Relaxed structures: amorphous Ta48Hf26Al15Nb11 oxide

A learned potential made each cell by melting and quenching, and DFT then relaxed it at 0 K.

A cell of the glass, with its volume free (Al5Hf8Nb4O71Ta15), relaxed in r2SCAN+rVV10:
103
Lattice="11.0933 0 0 0 11.0933 0 0 0 11.0933" pbc="T T T"
O 4.037 5.822 0.033
Ta 7.198 10.438 0.013
O 6.418 4.744 0.084
Hf 7.097 2.783 0.434
O 0.112 4.232 0.368
O 8.915 9.879 0.605
O 1.872 2.165 1.06
Ta 10.701 9.773 1.142
O 3.387 0.123 1.238
O -0.001 7.985 1.348
O 6.115 9.81 1.403
Ta 7.578 5.948 1.503
Hf 4.147 9.429 1.542
O 5.452 2.089 1.578
O 3.04 7.646 1.603
O 8.362 1.779 1.742
O 9.63 5.749 1.85
O 7.706 4.112 2.045
O 2.165 4.823 2.104
O 0.046 0.296 2.204
Ta 0.273 4.721 2.244
O 5.841 6.589 2.226
Hf 3.802 5.907 2.429
Hf 2.016 0.878 2.594
O 8.051 7.399 2.749
O 10.634 3.193 3.005
O 2.287 9.828 2.982
Hf 10.098 7.387 3.093
O 4.755 4.297 3.157
O 10.185 9.42 3.175
Ta 8.687 2.719 3.336
Ta 5.147 2.563 3.443
O 4.787 9.06 3.465
O 3.576 1.57 3.628
O 0.391 6.059 3.574
Hf 6.407 7.825 3.957
O 6.939 2.502 4.051
O 3.786 6.886 4.192
Ta 10.585 11.036 4.199
O 9.254 1.217 4.395
O 1.089 0.807 4.459
Ta 3.049 8.932 4.459
O 7.636 9.368 4.453
O 8.864 4.341 4.598
O 9.584 7.198 5.079
O 6.25 0.369 5.327
O 2.601 4.568 5.338
O 6.983 6.333 5.268
O 1.835 7.807 5.276
O 4.82 2.78 5.62
Al 2.739 6.291 5.719
O 10.567 9.943 5.733
O 3.116 10.246 5.735
Nb 8.995 5.678 5.836
O 5.82 8.419 5.942
Ta 7.177 9.874 6.187
O 4.437 6.045 6.481
Ta 3.135 3.31 6.592
Ta 5.542 1.299 6.756
O 1.394 2.667 6.816
O 10.594 5.209 6.824
O 8.49 0.052 7.021
Nb 5.994 6.65 7.048
O 8.367 8.681 7.184
Al 2.507 10.95 7.238
O 3.618 1.307 7.266
O 1.911 6.3 7.336
O 9.697 2.68 7.433
Al 0.039 3.593 7.394
O 7.906 5.785 7.506
Ta 10.023 9.683 7.529
O 5.768 10.582 7.607
O 6.85 2.083 7.766
O 0.834 10.83 7.787
O 3.814 4.075 8.141
O 10.862 8.073 8.119
O 5.353 7.864 8.354
O 3.257 9.889 8.408
Hf 8.702 1.515 8.562
Ta 0.564 6.362 8.563
O 5.978 5.403 8.756
O 0.822 4.249 8.895
Ta 4.899 9.55 9.114
O 9.818 10.812 9.075
O 9.795 5.776 9.284
Al 0.566 0.284 9.475
Nb 8.037 5.334 9.465
O 2.165 1.231 9.731
O 6.937 9.325 9.73
O 8.26 3.496 9.836
O 10.815 1.857 9.859
Nb 4.71 4.476 9.916
O 1.579 6.867 10.045
O 5.379 2.702 10.177
O 5.103 0.015 10.334
O 7.619 1.082 10.4
Ta 1.105 3.038 10.446
O 3.055 3.531 10.497
O 4.055 8.64 10.687
O 0.715 10.243 10.83
Hf 3.76 1.537 10.918
O 7.924 6.668 10.89
Al 2.993 7.244 10.958

A cell of the glass, with its volume free (Al4Hf8Nb3O67Ta15), relaxed in r2SCAN+rVV10:
97
Lattice="10.6904 0 0 0 10.6904 0 0 0 10.6904" pbc="T T T"
Al 5.721 1.235 0.178
Hf 0.376 1.84 0.218
Hf 5.91 5.398 0.212
O 5.624 10.195 0.335
O 3.029 8.998 0.457
Hf 2.908 4.408 0.647
O 10.624 0.075 0.888
Ta 6.395 8.558 0.915
Ta 0.414 6.445 1.032
O 8.14 9.224 0.985
O 9.514 2.765 1.198
O 1.573 2.843 1.468
O 4.318 5.778 1.497
O 6.894 6.791 1.538
O 3.456 0.77 1.62
O 6.886 4.338 1.595
O 9.523 5.705 1.591
Hf 9.963 9.234 1.834
O 5.763 1.908 1.854
Ta 7.82 2.609 1.92
O 1.53 5.208 2.144
Ta 3.569 9.696 2.187
O 0.606 7.763 2.275
O 5.171 8.595 2.395
O 3.694 3.682 2.542
Hf 7.882 5.766 2.932
O 8.172 1.161 3.043
Nb 4.239 1.885 3.15
O 2.166 9.448 3.341
Ta 1.486 3.456 3.368
O 8.665 7.628 3.521
O 8.115 3.798 3.559
Hf 4.176 5.489 3.599
O 9.992 10.109 3.611
O 3.06 7.045 3.795
O 4.528 10.674 3.76
O 2.382 1.873 3.879
O 10.508 3.264 4.041
O 6.113 5.958 4.016
O 7.04 9.916 4.355
O 5.113 2.484 4.645
Ta 8.68 0.196 4.676
O 2.539 4.435 4.711
O 0.286 7.309 4.9
Ta 2.091 8.192 4.937
O 8.346 5.784 5.345
Nb 9.254 7.578 5.315
Ta 5.386 9.734 5.261
Hf 8.909 3.604 5.431
O 7.73 1.799 5.571
O 3.666 8.997 5.605
O 10.052 1.187 5.85
O 4.551 5.423 5.81
Al 6.322 5.727 5.835
O 1.127 9.702 5.842
O 8.913 9.324 5.927
O 6.784 4.017 6.092
O 6.018 8.125 6.242
O 10.655 4.328 6.287
Al 3.286 4.351 6.317
O 5.494 0.401 6.464
Ta 6.054 2.314 6.499
O 2.111 7.109 6.595
Ta 0.642 0.345 6.97
O 4.087 2.906 7.131
O 1.278 2.209 7.39
O 9.402 7.263 7.499
O 6.786 6.237 7.593
O 2.667 0.293 7.692
O 8.822 3.788 7.674
O 2.165 4.718 7.679
Ta 0.198 3.766 8.032
O 6.801 2.111 8.167
Ta 5.843 8.031 8.185
O 10.321 10.229 8.312
Ta 2.372 6.555 8.356
O 4.16 6.705 8.368
Ta 8.479 5.691 8.498
Nb 3.003 2.028 8.615
O 4.523 9.332 8.569
O 7.353 9.045 8.654
O 1.751 8.408 8.813
O 10.438 5.338 9.043
Hf 9.305 8.595 9.015
Al 8.048 2.784 9.222
O 9.901 2.426 9.272
Ta 2.854 9.748 9.419
O 4.424 1.482 9.647
O 1.826 3.191 9.682
O 7.466 4.467 9.667
O 8.302 6.909 9.828
O 1.912 0.677 9.923
O 5.765 7.42 10.131
O 4.499 4.16 10.181
O 1.951 6 10.338
O 10.417 8.013 10.632
O 7.363 1.928 10.679

A cell of the glass, with its volume free (Al5Hf8Nb3O66Ta14), relaxed in r2SCAN+rVV10:
96
Lattice="10.9013 0 0 0 10.9013 0 0 0 10.9013" pbc="T T T"
Al 0.49 6.217 0.706
O 5.987 0.023 0.791
O 10.476 1.77 0.781
O 3.624 5.012 0.834
O 0.557 4.503 1.005
Hf 4.657 3.301 1.403
O 3.205 8.911 1.426
O 5.087 7.258 1.516
O 10.324 10.079 1.489
Hf 4.206 10.841 1.554
O 8.698 4.229 1.75
O 8.203 7.562 1.748
Ta 10.308 3.308 1.795
O 3.697 1.711 2.124
O 6.512 2.619 2.1
O 0.84 6.996 2.235
O 5.502 4.773 2.607
O 8.748 1.034 2.837
Al 7.242 4.241 2.767
Nb 4.344 8.091 3
O 4.97 9.936 3.22
Ta 9.911 10.51 3.218
Al 7.275 1.76 3.378
O 0.856 0.382 3.51
O 10.777 3.076 3.605
Ta 8.026 7.417 3.584
O 8.199 9.47 3.713
O 7.233 5.685 3.942
O 3.788 6.512 3.865
Nb 1.153 7.744 3.876
O 2.662 8.798 3.917
O 9.714 6.493 4.061
O 6.131 7.913 4.063
O 7.976 3.204 4.213
O 10.69 8.961 4.232
O 6.338 0.967 4.598
O 5.05 3.185 4.571
Hf 5.104 5.207 4.585
Hf 6.506 9.81 5.07
O 9.988 0.744 5.234
O 2.996 1.493 5.215
Ta 1.251 0.814 5.282
Hf 9.668 2.984 5.279
O 1.062 6.669 5.389
Ta 4.82 1.731 5.705
O 8.376 7.772 5.708
O 3.457 4.811 5.869
Ta 10.052 6.514 5.952
O 4.813 10.599 5.981
O 10.634 4.599 6.115
O 0.671 2.362 6.287
O 1.342 10.222 6.415
O 5.739 5.81 6.547
O 7.682 10.476 6.474
O 6.035 8.476 6.646
Al 9.098 0.413 6.773
O 8.576 5.616 6.824
O 3.644 7.593 6.95
O 8.882 2.153 7.048
Ta 7.197 6.985 7.057
O 5.117 2.762 7.235
Ta 3.593 5.826 7.372
O 10.669 7.782 7.357
Hf 4.402 9.446 7.596
Nb 0.885 3.84 7.683
O 3.608 0.485 8.007
O 1.755 5.504 7.96
Ta 0.601 9.309 8.012
O 10.065 10.524 8.029
O 2.323 2.901 8.326
O 2.505 9.1 8.548
Al 8.833 2.706 8.733
O 7.866 7.515 8.702
O 7.483 3.818 8.773
O 10.412 3.549 8.858
O 4.602 5.153 8.914
O 5.698 9.681 9.031
Ta 5.728 3.33 9.074
O 6.175 1.565 9.285
Ta 2.812 1.311 9.421
O 0.971 0.893 9.529
O 8.704 1.199 9.707
O 4.101 7.591 9.959
O 0.531 9.265 9.966
Hf 6.928 10.807 10.011
O 4.019 2.48 10.362
Hf 10.267 0.115 10.514
Ta 2.558 8.605 10.495
O 8.517 9.5 10.477
Ta 8.335 7.556 10.649
O 6.805 6.483 10.713
O 9.903 6.623 10.734
O 1.691 7.006 10.653
O 3.106 10.691 10.677
O 5.856 4.169 10.842
Ta 4.916 6.053 10.886

A cell of the glass, with its volume free (Al5Hf8Nb4O71Ta15), relaxed in r2SCAN+rVV10:
103
Lattice="11.2594 0 0 0 11.2594 0 0 0 11.2594" pbc="T T T"
Ta 10.102 0.777 0.203
O 0.474 5.151 0.156
O 4.145 9.289 0.274
O 1.884 7.527 0.493
O 3.026 0.382 0.685
O 8.376 0.45 0.695
O 3.508 3.746 0.667
O 5.555 11.234 0.74
O 7.371 6.611 0.984
O 10.223 2.645 1.075
Al 4.307 5.228 1.14
Nb 2.642 2.246 1.262
Ta 7.126 10.346 1.352
O 0.091 0.21 1.481
O 8.815 9.224 1.829
O 5.786 4.441 1.936
Hf 4.118 10.63 2.227
O 4.262 1.798 2.423
Ta 2.022 7.492 2.381
O 3.368 6.032 2.492
O 0.122 7.713 2.543
Nb 7.106 5.881 2.644
O 3.007 8.965 2.612
O 5.885 9.405 2.577
O 1.687 2.838 2.719
O 7.274 0.206 3.043
Al 0.561 0.177 3.108
Al 5.22 3.103 3.081
O 8.832 6.584 3.201
Ta 9.79 8.598 3.28
O 2.286 11.238 3.344
O 5.897 6.938 3.502
O 10.804 10.165 3.869
O 0.059 4.647 4.036
O 6.32 2.422 4.283
O 4.771 4.305 4.288
O 4.594 10.779 4.278
O 0.335 1.422 4.381
O 1.981 7.16 4.397
O 8.187 8.63 4.371
O 7.445 5.037 4.57
Ta 1.304 3.226 4.659
Hf 3.923 6.145 4.683
Hf 6.054 8.979 4.658
Ta 7.336 0.832 4.787
O 9.19 0.838 4.751
O 2.341 4.784 5.041
O 10.44 7.537 4.99
Ta 0.505 6.14 5.126
Ta 3.055 0.243 5.16
O 2.908 2.081 5.204
Hf 8.495 6.635 5.301
O 4.481 7.999 5.335
Ta 10.649 0.128 5.726
O 6.726 10.61 5.704
Hf 6.129 3.921 5.839
O 1.325 10.86 5.992
O 9.872 5.43 6.163
O 6.993 7.649 6.274
O 7.679 2.13 6.447
O 0.48 3.343 6.407
O 4.84 5.549 6.433
O 9.812 9.897 6.499
O 0.986 5.96 6.909
O 3.616 10.841 6.863
O 5.159 2.699 7.121
O 10.359 1.166 7.24
O 7.116 5.036 7.314
Nb 10.924 4.645 7.591
Hf 5.916 6.753 7.647
Ta 2.076 10.571 8.029
Ta 8.612 1.822 8.09
O 9.234 3.758 8.152
O 0.5 9.552 8.224
Ta 9.825 9.941 8.466
O 8.378 11.241 8.469
O 1.601 0.963 8.583
O 4.694 7.825 8.798
O 8.977 8.409 8.87
Nb 4.914 2.712 8.95
O 3.155 3.278 9
O 10.729 6.001 9.007
O 7.152 2.465 9.121
O 0.402 3.634 9.13
Hf 7.552 4.545 9.268
Al 1.686 2.494 9.385
O 7.182 6.563 9.361
O 1.948 7.365 9.355
O 3.104 9.974 9.486
O 4.66 1.013 9.674
O 5.613 4.311 9.741
O 9.839 2.011 9.922
O 10.386 10.666 10.187
Ta 3.569 7.915 10.302
Ta 0.45 6.785 10.438
Hf 8.236 7.675 10.691
Al 4.165 10.936 10.702
O 8.925 4.658 10.777
Ta 10.536 3.708 10.874
O 7.191 9.265 11.023
O 1.279 2.291 11.089
O 10.248 7.705 11.098
O 4.32 6.456 11.189

A cell of the glass, with its volume free (Al4Hf8Nb3O67Ta15), relaxed in r2SCAN+rVV10:
97
Lattice="10.9949 0 0 0 10.9949 0 0 0 10.9949" pbc="T T T"
O 4.019 0.077 0.109
Ta 5.909 0.361 0.217
Hf 8.927 1.87 0.527
O 5.601 2.141 0.546
O 8.397 3.903 0.457
O 2.786 2.801 0.615
Hf 8.911 9.096 0.609
Hf 4.576 3.825 0.791
O 1.413 0.058 0.993
O 7.897 6.405 1.054
O 9.871 10.819 1.102
O 7.583 0.663 1.504
O 3.656 5.486 1.559
O 3.219 8.946 1.63
O 5.605 10.35 1.922
O 6.139 4.321 2.16
O 7.897 9.022 2.345
O 9.7 2.088 2.407
O 9.873 4.689 2.381
Ta 7.957 5.004 2.369
O 10.315 8.247 2.463
Ta 10.903 0.359 2.567
O 1.594 6.815 2.834
O 0.995 1.919 3.024
Ta 4.061 9.931 3.037
Ta 2.741 5.329 3.142
O 3.413 0.609 3.219
O 3.88 3.393 3.249
O 6.239 1.628 3.376
Hf 7.27 10.764 3.352
Al 8.81 8.05 3.536
Ta 10.548 3.403 3.63
O 0.873 10.103 3.627
Al 2.657 2.115 3.692
O 1.345 4.181 3.686
O 8.115 6.401 3.666
O 9.39 0.007 3.828
Ta 0.776 8.21 3.802
Nb 5.828 3.247 3.995
O 7.882 3.766 3.978
O 2.924 8.815 4.228
O 5.567 9.65 4.246
O 3.477 5.745 4.771
O 10.143 7.745 4.855
O 7.968 8.959 4.872
O 9.985 2.23 5.041
O 10.137 4.778 5.015
O 6.094 5.122 4.951
O 7.397 0.548 5.378
O 2.355 1.982 5.369
Hf 8.131 5.223 5.634
O 1.462 7.342 5.559
O 5.337 2.561 5.667
Nb 9.356 0.67 5.926
Al 4.834 5.863 5.861
Al 2.983 8.245 5.89
Hf 6.275 8.847 5.988
O 4.651 7.612 6.119
O 9.954 9.961 6.25
Hf 0.507 5.673 6.348
O 7.428 7.071 6.338
Ta 9.155 8.162 6.604
O 1.233 3.935 6.783
O 5.242 10.376 6.816
O 9.641 6.228 6.931
Hf 6.071 1.256 6.959
O 0.088 1.188 7.053
Ta 1.685 2.123 7.104
O 7.515 4.078 7.082
O 2.799 9.439 7.12
O 4.778 5.142 7.426
O 8.167 0.918 7.575
O 3.485 1.201 7.609
O 7.684 9.2 7.582
O 1.294 6.439 8.083
O 10.354 8.308 8.093
Ta 3.791 10.461 8.326
O 5.837 2.563 8.457
Nb 6.091 4.368 8.45
O 1.81 2.579 9.024
Ta 7.901 10.558 9.041
O 5.714 10.974 9.087
O 7.572 5.607 9.157
Ta 0.21 7.213 9.369
O 2.104 0.001 9.511
O 3.704 8.982 9.633
O 9.49 10.084 9.743
O 10.556 5.418 9.87
O 7.683 1.204 10.093
O 5.282 4.625 10.176
Ta 8.769 5.597 10.506
O 9.453 7.502 10.467
Ta 1.654 1.67 10.631
O 1.198 8.28 10.567
O 7.171 9.641 10.682
O 10.836 2.063 10.88
Ta 2.552 9.644 10.984

A cell of the glass, with its volume free (Al5Hf8Nb4O71Ta15), relaxed in r2SCAN+rVV10:
103
Lattice="11.1798 0 0 0 11.1798 0 0 0 11.1798" pbc="T T T"
Ta 1.207 2.719 0.036
O 9.475 7.276 0.239
O 9.021 4.528 0.317
O 0.546 8.364 0.26
Ta 6.252 1.38 0.423
O 4.524 4.716 0.404
O 3.098 9.752 0.427
O 8.554 9.657 0.468
O 7.841 2.264 0.7
Al 9.437 2.906 0.924
O 0.376 4.124 1.193
O 2.562 2.734 1.378
O 6.054 11.09 1.49
Hf 6.763 9.152 1.577
O 0.57 10.445 1.643
Hf 10.121 8.623 1.737
O 5.516 2.62 1.954
O 5.634 7.628 2.049
Ta 3.924 3.891 2.055
O 10.982 6.684 2.331
O 2.577 5.257 2.522
O 8.363 8.126 2.546
O 9.74 2.349 2.557
Ta 0.716 5.163 2.745
O 9.381 10.667 2.717
O 5.22 4.89 3.145
Al 5.341 6.637 3.43
Al 0.86 10.282 3.356
O 6.822 9.74 3.623
O 2.555 9.904 3.562
Ta 9.519 0.935 3.719
O 3.727 2.804 3.719
O 11.005 8.86 3.659
O 7.509 1.32 3.85
Hf 6.123 2.909 3.895
O 0.265 3.674 3.905
O 7.671 4.15 4.219
Al 7.881 8.194 4.239
O 0.228 0.483 4.332
O 4 7.337 4.333
O 6.75 6.817 4.52
O 9.218 6.962 4.804
O 0.534 5.924 4.862
Ta 3.272 8.91 4.93
O 5.353 1.204 4.958
Al 11.003 7.618 4.954
Ta 6.8 10.989 5.062
Ta 8.028 5.527 5.396
O 5.042 9.78 5.432
Nb 3.682 2.282 5.519
O 1.568 8.21 5.487
O 8.818 0.369 5.63
O 2.763 0.579 5.586
O 5.067 3.757 5.573
Ta 0.236 4.221 5.736
O 7.938 9.216 5.692
O 1.917 2.965 5.787
O 9.586 4.55 6.155
Ta 1.03 0.991 6.324
O 10.713 2.301 6.295
O 10.512 8.301 6.529
O 7.137 2.52 6.818
O 6.983 5.378 6.937
O 3.098 9.5 6.881
O 0.212 10.569 6.896
Hf 9.313 9.86 6.984
O 6.552 10.955 7.039
Hf 8.958 2.17 7.389
Ta 4.953 9.983 7.43
O 4.226 2.325 7.54
Hf 5.797 3.778 7.474
O 1.034 4.629 7.468
Hf 1.214 8.746 7.519
O 2.178 6.989 7.912
O 1.702 1.27 8.002
O 9.25 0.452 8.253
O 5.211 8.47 8.355
O 4.161 5.035 8.553
Ta 2.198 5.358 8.717
O 8.427 9.261 8.715
O 8.862 3.38 8.912
O 10.949 8.336 8.923
O 9.54 5.99 9.043
O 4.231 10.851 9.02
Hf 3.335 1.538 9.233
O 2.054 9.441 9.348
O 6.386 4.176 9.419
O 2.205 3.382 9.729
Nb 8.288 4.927 9.89
Nb 8.74 10.556 9.979
O 7.181 0.43 10.143
Ta 5.201 5.677 10.169
O 1.118 5.785 10.195
Nb 10.778 7.05 10.187
Ta 4.089 9.034 10.209
O 3.904 7.1 10.274
O 10.668 10.677 10.291
O 6.908 6.347 10.434
O 4.776 1.954 10.525
O 1.899 0.931 10.715
O 5.743 9.145 10.937
O 10.619 2.176 11.015
Ta 1.194 10.166 10.999
